Relaxed surfaces of MnAl2Si (P42nm)

Miller indices refer to the conventional cell with roughly a = 6.2 Å, c = 6.2 Å. A slab's termination, or an adsorbate's site, needn't be the most stable one. Unless it was free, the lattice is the bulk crystal's, which may come from another functional.

A (001) slab (32 Al, 16 Mn and 16 Si atoms), relaxed in r2SCAN with the first 32 atoms held:
64
Lattice="8.9425 0 0 0 8.9425 0 0 0 24.7498" pbc="T T F"
Al 1.374 0 10.095
Al 7.568 0 10.095
Al 3.097 4.471 10.095
Al 5.846 4.471 10.095
Si 4.471 1.304 10.274
Si 0 3.167 10.274
Si 0 5.776 10.274
Si 4.471 7.638 10.274
Al 2.236 2.236 11.307
Al 6.707 2.236 11.307
Al 2.236 6.707 11.307
Al 6.707 6.707 11.307
Mn 3.046 0 11.701
Mn 5.896 0 11.701
Mn 1.425 4.471 11.701
Mn 7.518 4.471 11.701
Al 4.471 1.374 13.049
Al 0 3.097 13.049
Al 0 5.846 13.049
Al 4.471 7.568 13.049
Si 1.304 0 13.229
Si 7.638 0 13.229
Si 3.167 4.471 13.229
Si 5.776 4.471 13.229
Al 2.236 2.236 14.262
Al 6.707 2.236 14.262
Al 2.236 6.707 14.262
Al 6.707 6.707 14.262
Mn 0 1.425 14.655
Mn 4.471 3.046 14.655
Mn 4.471 5.896 14.655
Mn 0 7.518 14.655
Al 3.726 0.997 7.383
Al 8.197 3.475 7.383
Al 0.745 5.468 7.383
Al 5.217 7.945 7.383
Si 1.314 0.252 7.454
Si 5.785 4.22 7.453
Si 3.158 4.723 7.453
Si 7.629 8.691 7.454
Al 6.303 1.782 8.307
Al 1.832 2.69 8.307
Al 7.111 6.253 8.307
Al 2.639 7.16 8.307
Mn 8.748 1.467 8.66
Mn 4.277 3.005 8.66
Mn 4.666 5.938 8.66
Mn 0.195 7.476 8.66
Al 1.41 0.001 16.098
Al 3.061 4.472 16.098
Al 5.881 4.471 16.098
Al 7.533 8.942 16.098
Si 4.471 1.479 16.191
Si 0 2.993 16.191
Si 0 5.95 16.191
Si 4.472 7.464 16.191
Al 2.236 2.236 17.424
Al 6.708 2.235 17.421
Al 2.235 6.707 17.421
Al 6.706 6.706 17.424
Mn 3.381 0 17.52
Mn 5.561 0 17.52
Mn 1.09 4.471 17.52
Mn 7.852 4.471 17.52

A (112) slab (40 Al, 20 Mn and 20 Si atoms), relaxed in r2SCAN with the first 23 atoms held:
80
Lattice="8.9425 0 0 0 10.7185 0 0 0 26.1338" pbc="T T F"
Mn 4.471 7.769 11.284
Al 0 4.548 11.488
Si 4.471 10.065 11.599
Mn 3.046 1.221 12.07
Mn 5.896 1.221 12.07
Al 4.471 3.111 12.437
Si 0 8.511 12.626
Mn 4.471 5.392 12.855
Al 2.236 4.498 12.974
Al 6.707 4.498 12.974
Al 2.236 9.857 12.974
Al 6.707 9.857 12.974
Al 3.097 7.324 13.195
Al 5.846 7.324 13.195
Si 1.304 2.063 13.345
Si 7.638 2.063 13.345
Mn 0 4.039 13.749
Al 4.471 0.818 13.953
Si 0 6.334 14.064
Mn 1.425 8.209 14.535
Mn 7.518 8.209 14.535
Al 0 10.099 14.902
Si 4.471 4.78 15.091
Mn 3.158 8.822 7.267
Mn 5.784 8.822 7.267
Si 0 5.4 7.762
Al 2.188 1.334 7.885
Al 6.755 1.334 7.885
Al 2.092 6.802 8.005
Al 6.85 6.802 8.005
Al 4.471 10.568 8.138
Mn 4.471 2.172 8.172
Al 3.102 4.055 8.163
Al 5.84 4.055 8.163
Si 1.318 9.596 8.418
Si 7.625 9.596 8.418
Mn 0 0.803 8.731
Si 0 3.106 9.022
Al 4.471 7.907 8.962
Mn 1.448 4.992 9.554
Mn 7.495 4.992 9.554
Al 0 6.873 10.051
Si 4.471 1.498 10.256
Al 2.315 2.862 10.386
Al 6.628 2.862 10.386
Mn 0 9.166 10.421
Al 2.271 8.335 10.498
Al 6.672 8.335 10.498
Al 1.365 0.392 10.688
Al 7.578 0.392 10.688
Si 3.16 5.811 10.881
Si 5.783 5.811 10.881
Al 2.243 0.668 15.35
Al 6.699 0.668 15.35
Mn 0 1.666 15.411
Al 1.375 3.695 15.617
Al 7.568 3.695 15.617
Al 2.325 6.291 15.607
Al 6.618 6.291 15.607
Si 3.108 8.995 15.912
Si 5.835 8.995 15.912
Mn 4.471 0.362 16.258
Si 4.471 2.64 16.343
Al 0 7.775 16.454
Mn 3.052 4.453 17.019
Mn 5.891 4.453 17.019
Si 0 0.629 17.44
Al 2.205 2.251 17.654
Al 6.737 2.251 17.654
Al 4.471 6.375 17.669
Mn 4.471 8.747 17.743
Si 1.478 5.563 18.116
Si 7.464 5.563 18.116
Al 3.03 10.595 18.246
Al 5.913 10.595 18.246
Al 2.328 7.998 18.53
Al 6.615 7.998 18.53
Mn 0 7.103 18.652
Si 0 9.367 18.674
Al 4.471 3.717 18.774
